Relaxed structures: LaTi on amorphous ZrO2

The learned potential PET-MAD made the oxide and the electrode by melting and quenching. DFT then relaxed the atoms toward forces of 0.1 eV/Å.

A periodic stack of oxide and electrode (La22O84Ti22Zr42), relaxed in r2SCAN:
170
Lattice="10.5 0 0 0 10.5 0 0 0 25.2929" pbc="T T T"
O 0.665 5.51 0.117
O 0.103 8.153 0.299
Zr 4.207 0.087 0.373
Zr 8.153 2.018 0.388
Zr 6.937 8.773 0.507
Zr 3.896 3.41 0.559
O 6.057 6.855 0.836
O 7.514 4 0.864
O 7.376 0.177 0.973
O 1.938 3.044 1.05
O 9.927 2.963 1.165
O 2.301 0.167 1.298
O 2.509 7.811 1.556
O 5.005 9.151 1.625
O 4.753 1.828 1.692
Zr 0.747 6.645 1.689
O 4.01 5.064 1.775
O 10.404 0.241 1.887
Zr 4.399 7.26 2.067
O 8.117 8.452 2.237
O 9.402 5.899 2.369
Zr 0.897 2.123 2.498
O 7.977 1.921 2.556
Zr 8.502 4.045 2.758
Zr 1.726 9.47 2.838
Zr 8.501 10.376 2.752
O 1.832 5.81 3.332
O 0.302 8.059 3.324
Zr 5.834 1.74 3.646
O 2.386 3.068 3.618
O 6.605 3.734 3.565
O 6.666 10.373 3.735
O 10.143 3.158 3.839
Zr 3.594 4.772 3.849
O 5.001 6.488 3.826
Zr 8.79 7.243 3.881
O 3.123 8.56 3.996
O 1.458 0.635 4.119
O 9.089 9.835 4.641
O 4.327 0.681 4.741
O 8.431 5.189 4.661
O 4.604 3.272 4.966
Zr 1.444 6.997 5.028
Zr 2.866 2.015 5.297
O 7.324 7.746 5.308
O 6.97 1.739 5.579
Zr 6.805 3.876 5.622
O 3.284 5.767 5.607
Zr 7.141 9.966 5.722
Zr 10.285 3.72 5.832
Zr 5.156 7.047 5.848
Zr 3.418 9.558 5.792
O 1.396 8.807 5.994
Zr 0.005 10.324 6.125
O 0.503 5.602 6.307
O 5.383 9.118 6.37
O 1.786 3.293 6.502
O 10.118 1.768 6.558
O 2.221 0.563 6.715
O 6.146 5.474 6.718
O 8.53 3.926 6.877
La 8.738 6.479 7.053
O 8.701 9.829 7.18
La 2.46 5.285 7.882
La 8.013 1.73 7.982
La 1.337 1.867 8.572
La 1.841 8.856 8.596
Ti 9.367 9.28 8.975
La 5.341 9.002 9.053
La 5.911 5.144 9.206
Ti 0.22 6.403 10.107
Ti 9.235 3.818 10.152
Ti 7.961 7.281 10.432
La 7.564 0.569 10.868
La 4.152 1.706 10.916
Ti 3.275 6.978 10.93
Ti 10.444 1.171 11.128
Ti 0.88 3.923 11.156
Ti 3.547 4.69 11.542
Ti 10.302 8.338 11.583
La 2.481 9.568 11.899
La 6.773 3.611 12.228
Ti 9.071 5.779 12.302
Ti 6.16 6.514 12.573
Ti 5.495 9.228 12.614
Ti 1.333 6.061 12.812
Ti 9.448 2.932 12.866
Ti 8.103 8.473 12.877
Ti 1.729 2.501 13.148
Ti 3.777 0.573 14.131
La 4.145 3.972 14.273
La 3.565 7.58 14.269
La 0.321 10.415 14.266
La 6.812 0.791 14.372
Ti 0.051 4.514 14.733
Ti 7.854 5.033 14.694
Ti 10.027 7.035 14.718
La 7.306 8.014 16.045
Ti 1.842 5.871 16.279
La 9.284 2.3 16.573
La 2.338 2.286 16.719
Ti 9.067 5.575 17.005
La 4.56 9.293 17.046
La 5.848 1.979 17.135
La 5.375 5.292 17.295
La 0.254 8.591 17.81
O 1.802 6.645 18.035
O 0.462 2.574 18.215
O 8.114 8.703 18.302
O 9.84 6.489 18.688
O 8.186 1.495 18.841
Zr 0.634 4.616 18.787
O 5.679 0.055 19.069
O 3.438 8.99 19.11
O 5.716 3.307 19.178
O 2.999 1.63 19.299
O 0.617 10.442 19.263
Zr 7.792 3.468 19.455
Zr 7.621 10.224 19.531
O 4.625 5.691 19.577
Zr 3.043 7.019 19.639
Zr 8.364 7.078 19.924
Zr 3.666 3.569 19.978
Zr 0.951 1.946 20.053
Zr 4.043 0.108 20.284
O 9.86 3.722 20.412
O 2.046 5.273 20.377
O 7.537 5.255 20.546
O 9.07 8.941 20.537
O 6.559 7.762 20.844
O 1.639 8.099 20.869
Zr 0.309 9.616 21.097
O 2.123 2.955 21.54
Zr 5.699 5.956 21.517
O 2.244 0.124 21.594
O 10.161 1.052 21.553
O 4.54 1.752 21.605
O 7.575 2.691 21.565
O 3.715 6.842 21.709
O 7.322 10.427 21.689
O 9.4 6.602 21.818
O 4.401 4.341 21.927
O 4.506 9.368 21.903
Zr 8.954 4.588 22.192
Zr 2.449 5.145 22.406
Zr 2.738 8.545 22.622
Zr 8.557 1.251 22.708
Zr 6.406 8.83 22.702
O 6.895 4.667 22.837
Zr 5.746 2.885 22.873
Zr 2.71 1.621 22.989
O 0.433 4.858 22.951
O 0.472 9.04 23.159
O 5.847 6.909 23.309
O 1.954 6.87 23.515
O 9.253 3.052 23.74
Zr 10.351 6.955 23.801
O 6.947 1.783 24.047
O 2.617 3.77 24.018
O 7.905 8.493 24.091
O 1.135 1.563 24.201
O 8.742 5.772 24.235
O 2.747 9.939 24.213
O 4.242 1.748 24.355
O 5.523 9.585 24.429
O 9.324 0.539 24.54
O 5.28 4.136 24.584
Zr 0.57 3.586 24.712
Zr 6.833 5.48 24.787
Zr 0.615 10.16 24.999

A periodic stack of oxide and electrode (La22O84Ti22Zr42), relaxed in r2SCAN:
170
Lattice="10.5 0 0 0 10.5 0 0 0 25.109" pbc="T T T"
Zr 6.627 6.553 0.013
Zr 8.069 2.698 0.164
O 0.864 1.14 0.431
O 4.64 6.798 0.563
Zr 2.379 2.525 0.683
O 6.173 1.935 0.774
O 8.642 0.846 0.904
O 6.664 4.566 0.866
O 2.316 7.538 1.045
O 6.705 8.948 1.093
O 8.088 6.722 1.503
O 9.631 9.107 1.596
O 2.854 4.467 1.693
O 3.775 1.627 1.831
Zr 5.555 0.214 1.897
Zr 5.119 3.756 1.863
O 4.061 9.245 1.887
O 8.767 3.002 2.133
O 0.49 5.853 2.104
Zr 10.234 0.834 2.2
Zr 9.098 5.048 2.203
Zr 0.712 7.971 2.476
O 1.252 2.376 2.564
Zr 4.161 7.305 2.606
Zr 7.891 8.376 2.907
O 1.205 10.016 2.871
O 4.994 5.468 3.137
O 7.149 10.312 3.156
O 6.018 2.661 3.338
Zr 1.71 4.262 3.47
O 2.408 7.33 3.645
Zr 2.668 0.913 3.671
O 5.82 7.929 3.671
O 7.701 4.842 3.754
O 4.734 0.337 3.876
O 9.748 7.728 3.896
O 9.407 1.236 4.023
O 10.264 4.212 3.964
Zr 7.955 2.785 4.15
O 3.272 2.986 4.176
Zr 6.291 6.112 4.875
Zr 6.304 9.878 5.047
Zr 4.948 2.125 5.192
O 1.288 1.077 5.32
O 1.953 5.183 5.309
O 6.907 1.314 5.465
Zr 2.29 7.337 5.74
Zr 8.715 7.93 5.789
O 5.786 4.102 5.881
O 4.318 6.707 5.941
Zr 9.919 1.099 6.065
O 8.849 2.965 6.055
La 10.273 4.932 6.217
O 8.07 5.971 6.183
O 6.685 8.206 6.306
O 0.34 7.349 6.388
Zr 2.778 0.327 6.57
O 4.913 10.35 6.645
O 9.331 9.797 6.782
O 3.729 2.206 6.992
La 3.661 4.529 6.973
O 2.623 8.767 7.126
La 7.351 4.305 7.802
La 4.898 8.145 7.838
La 0.554 8.827 8.335
La 5.375 1.234 8.68
La 9.138 1.429 9.34
La 1.96 1.983 9.27
La 0.418 5.144 9.95
Ti 5.626 3.155 10.352
La 7.879 8.156 10.515
Ti 3.502 4.814 10.568
Ti 5.938 5.995 10.674
La 4.784 9.871 11.45
Ti 7.342 1.325 11.839
Ti 1.637 0.197 12.028
Ti 0.314 2.608 12.041
La 8.466 4.416 11.973
La 0.841 7.577 11.965
Ti 3.193 2.341 12.077
Ti 9.613 10.496 12.056
Ti 4.029 6.941 12.524
Ti 5.2 4.425 12.631
Ti 2.301 4.769 13.071
Ti 7.33 9.616 13.448
Ti 6.545 6.713 13.475
Ti 2.959 9.963 14.186
Ti 8.808 1.252 14.305
Ti 1.372 1.752 14.283
La 5.539 1.54 14.53
La 9.122 7.407 14.525
Ti 2.197 7.288 14.578
Ti 0.228 9.777 14.565
Ti 4.514 5.798 14.913
Ti 4.976 8.539 14.924
La 0.537 4.68 15.206
La 7.576 4.096 15.769
Ti 7.612 9.724 16.268
Ti 6.538 7.017 16.538
La 3.463 3.447 16.689
La 10.119 1.487 17.23
La 3.293 0.043 17.453
La 9.848 7.176 17.591
La 3.271 7.271 17.556
Zr 6.551 1.589 17.961
O 8.133 2.897 18.102
O 7.93 10.449 18.214
O 5.691 6.926 18.319
O 3.224 5.08 18.754
O 5.119 2.908 18.873
Zr 5.339 4.981 18.906
Zr 6.127 8.811 19.033
O 0.498 10.389 19.03
O 5.388 0.28 19.136
O 1.348 7.151 19.121
O 8.166 8.111 19.311
O 0.317 3.275 19.366
Zr 1.356 5.105 19.596
O 9.656 5.609 19.706
O 2.915 0.401 19.942
Zr 8.813 3.641 19.867
O 3.923 8.232 19.942
Zr 9.147 9.923 19.886
Zr 1.869 8.957 20.131
O 7.183 5.119 20.195
Zr 1.177 1.587 20.384
O 9.402 1.497 20.544
Zr 4.535 1.642 20.519
O 2.811 2.88 20.599
O 6.891 2.488 20.8
Zr 8.39 6.786 20.847
O 4.766 5.287 20.946
O 10.101 8.334 20.896
O 6.284 7.816 21.158
O 7.713 10.142 21.322
O 1.24 4.928 21.659
Zr 4.151 7.052 21.682
O 1.041 10.34 21.654
O 2.189 7.735 21.791
O 8.73 3.935 21.976
Zr 6.359 4.26 22.005
O 5.113 0.508 22.155
Zr 8.082 1.546 22.23
O 0.939 2.417 22.267
O 4.658 3.035 22.281
Zr 2.681 3.665 22.563
O 9.429 6.534 22.573
Zr 6.275 9.319 22.637
Zr 0.466 8.06 22.863
Zr 10.195 4.742 23.297
O 3.373 5.611 23.273
O 6.537 5.693 23.318
O 4.611 8.237 23.274
Zr 0.842 0.749 23.536
O 6.869 2.821 23.502
O 9.413 1.947 23.734
O 9.886 9.598 23.692
O 7.223 0.299 23.78
O 2.823 1.705 23.826
O 7.416 8.116 23.876
Zr 5.061 1.76 24.015
O 1.913 9.372 24.036
O 0.82 6.485 24.142
O 1.482 3.999 24.398
O 4.765 10.456 24.891
O 4.201 3.427 25.009
Zr 3.564 8.866 24.967
O 9.205 4.484 25.071
Zr 2.49 5.74 25.074
Zr 8.359 9.563 25.064

A periodic stack of oxide and electrode (La22O84Ti22Zr42), relaxed in r2SCAN:
170
Lattice="10.5 0 0 0 10.5 0 0 0 25.0686" pbc="T T T"
O 2.562 0.138 0.007
O 4.561 2.534 0.04
Zr 10.084 4.117 0.353
Zr 7.215 5.809 0.457
Zr 9.271 9.113 0.508
O 1.27 2.689 0.638
Zr 3.78 7.668 0.551
O 8.633 2.584 0.669
Zr 6.568 2.511 1.012
O 0.161 0.095 1.122
O 5.391 6.421 1.117
O 1.9 8.197 1.067
O 7.679 7.797 1.25
O 0.987 5.088 1.358
O 5.586 0.834 1.732
O 8.126 10.307 1.706
O 3.402 4.082 1.778
O 6.583 4.399 1.927
O 8.81 5.416 1.851
O 10.104 8.002 2.029
Zr 6.343 9.242 2.119
O 4.094 9.285 2.134
Zr 2.032 10.159 2.134
Zr 1.244 6.701 2.492
O 3.309 6.771 2.605
Zr 9.405 1.158 2.678
Zr 1.741 3.217 2.703
O 10.021 3.22 2.826
Zr 4.762 5.265 2.824
O 7.54 2.138 3.056
Zr 8.613 7.235 3.201
O 0.967 1.104 3.263
Zr 8.193 4.043 3.371
Zr 4.559 1.255 3.531
O 5.673 7.66 3.48
O 5.131 3.335 3.615
O 1.677 8.47 3.784
O 1.848 4.911 3.852
Zr 3.774 8.375 4.015
O 6.117 10.259 4.061
O 10.422 6.442 4.176
O 3.206 10.423 4.333
O 2.866 2.497 4.372
O 7.64 5.768 4.368
O 9.112 0.582 4.623
O 4.461 5.604 4.834
O 8.843 8.368 5.101
Zr 6.729 8.536 5.155
Zr 1.434 1.285 5.39
Zr 7.345 1.441 5.433
O 8.058 3.405 5.401
Zr 0.378 8.153 5.437
O 5.253 1.718 5.538
Zr 4.271 3.593 5.533
Zr 0.984 5.031 5.673
O 0.511 3.039 5.754
O 4.565 8.488 5.873
O 0.846 10.004 6.145
Zr 7.621 5.24 6.502
O 1.536 6.913 6.54
Ti 9.167 9.986 6.526
O 2.772 4.528 6.674
O 9.655 5.391 6.737
O 6.727 7.089 6.742
O 7.052 10.021 6.695
O 5.711 4.342 6.947
La 4.212 6.458 7.126
La 4.572 0.147 7.153
La 9.639 2.945 7.78
Ti 7.223 8.39 8.274
Ti 7.534 0.748 8.383
Ti 5.945 3.098 8.457
La 2.39 3.077 8.634
La 1.21 10.364 8.639
La 0.182 6.644 8.744
Ti 9.214 9.454 9.455
Ti 4.333 1.308 10.317
La 7.692 4.735 10.311
Ti 6.73 10.037 10.548
La 4.424 8.291 10.58
La 3.876 4.864 11.008
Ti 8.281 7.496 10.992
Ti 6.254 2.301 11.312
La 9.365 1.481 11.4
Ti 0.019 5.63 11.622
Ti 1.119 3.032 11.774
Ti 0.123 8.588 11.769
Ti 2.178 0.245 12.084
Ti 4.962 0.206 12.759
Ti 3.645 2.45 12.833
La 6.455 6.224 13.206
La 2.924 7.79 13.488
Ti 9.473 4.096 13.567
La 8.064 9.696 13.689
Ti 9.704 6.977 13.781
Ti 0.576 1.575 14.141
La 1.824 4.902 14.071
La 6.74 2.576 14.288
Ti 0.871 9.293 14.289
Ti 3.031 0.618 14.828
La 7.485 6.031 16.128
La 4.34 5 16.272
La 4.771 8.745 16.272
Ti 2.216 2.554 16.528
Ti 0.881 0.307 16.608
La 0.978 6.635 16.844
La 5.695 1.674 17.133
La 9.572 3.295 17.202
La 8.794 9.427 17.363
O 3.438 2.579 18.096
O 8.151 5.364 18.298
O 1.184 9.889 18.283
Zr 3.185 0.475 18.643
O 9.944 7.607 18.585
O 4.074 9.023 18.564
O 0.344 4.887 18.764
O 2.095 7.11 18.831
O 6.485 3.216 18.875
O 4.155 5.265 18.906
O 7.637 0.053 19.099
Zr 2.283 4.15 19.109
O 5.887 7.303 19.248
Zr 6.23 5.186 19.298
O 5.232 0.82 19.514
Zr 0.275 1.158 19.479
O 9.138 2.383 19.481
Zr 6.027 9.405 19.579
Zr 9.401 5.907 19.758
Zr 3.866 7.258 19.818
Zr 0.88 8.499 19.877
Zr 7.279 1.857 20.143
O 1.43 2.651 20.297
O 10.005 9.986 20.346
O 2.206 10.411 20.454
O 7.55 5.76 20.996
O 2.21 5.037 21.086
O 4.584 8.896 21.082
O 9.873 7.563 21.227
O 2.238 7.815 21.342
O 9.876 4.92 21.61
O 8.279 0.927 21.789
O 4.744 6.495 21.792
O 7.246 8.864 21.771
O 6.888 3.003 21.88
Zr 0.923 3.65 22.075
Zr 2.813 9.696 22.243
Zr 9.22 9.653 22.219
Zr 5.925 4.785 22.456
Zr 8.748 6.462 22.601
Zr 2.882 6.135 22.756
Zr 5.609 8.374 22.835
O 0.881 10.053 22.85
O 4.066 4.327 23.018
O 4.56 10.427 22.995
O 2.079 2.26 23.231
Zr 8.021 2.121 23.43
O 10.033 2.799 23.543
O 6.736 6.576 23.524
O 3.483 8.062 23.538
O 1.378 4.832 23.656
O 9.143 8.177 23.763
O 9.249 0.26 24.056
Zr 0.777 1.071 24.3
O 6.848 3.981 24.344
O 9.084 5.49 24.349
O 6.644 1.183 24.47
Zr 2.986 3.801 24.791
O 3.267 5.891 24.797
Zr 4.56 0.524 24.924
O 5.478 8.978 25.006
